Relaxed surfaces of RbCaAs (P4/nmm)

Miller indices refer to the conventional cell with roughly a = 5.2 Å, c = 7.9 Å. A slab's termination, or an adsorbate's site, needn't be the most stable one. Unless it was free, the lattice is the bulk crystal's, which may come from another functional.

A (001) slab (4 As, 4 Ca and 4 Rb atoms), relaxed in RPBE:
12
Lattice="5.2551 0 0 0 5.2551 0 0 0 30.1687" pbc="T T F"
Rb 1.314 1.314 8.008
As 3.941 3.941 9.502
Ca 3.941 1.314 11.004
Ca 1.314 3.941 11.004
As 1.314 1.314 12.487
Rb 3.941 3.941 14.042
Rb 1.314 1.314 16.126
As 3.941 3.941 17.681
Ca 3.941 1.314 19.165
Ca 1.314 3.941 19.165
As 1.314 1.314 20.666
Rb 3.941 3.941 22.161

A (001) slab with O added as an adsorbate (8 As, 8 Ca, 1 O and 8 Rb atoms), relaxed in RPBE with the first 12 atoms held:
25
Lattice="5.2551 5.2551 0 -5.2551 5.2551 0 0 0 30.1687" pbc="T T F"
Rb 1.314 1.314 6.758
Rb 1.314 6.569 6.758
As -1.314 3.941 8.252
As 3.941 3.941 8.252
Ca -1.314 1.314 9.754
Ca -3.941 3.941 9.754
Ca 1.314 3.941 9.754
Ca -1.314 6.569 9.754
As 1.314 1.314 11.237
As 1.314 6.569 11.237
Rb -1.314 3.941 12.792
Rb 3.941 3.941 12.792
Rb 1.221 1.418 14.894
Rb 1.389 6.512 14.869
As -1.247 9.161 16.384
As -1.215 3.864 16.508
Ca -3.869 3.97 17.818
Ca -1.316 6.52 17.81
Ca 1.454 3.942 18.119
Ca 3.976 6.458 18.114
O 2.542 5.376 19.467
As -3.832 6.495 19.478
As 1.176 6.72 19.626
Rb -1.457 4.11 20.959
Rb -1.188 9.09 21.102
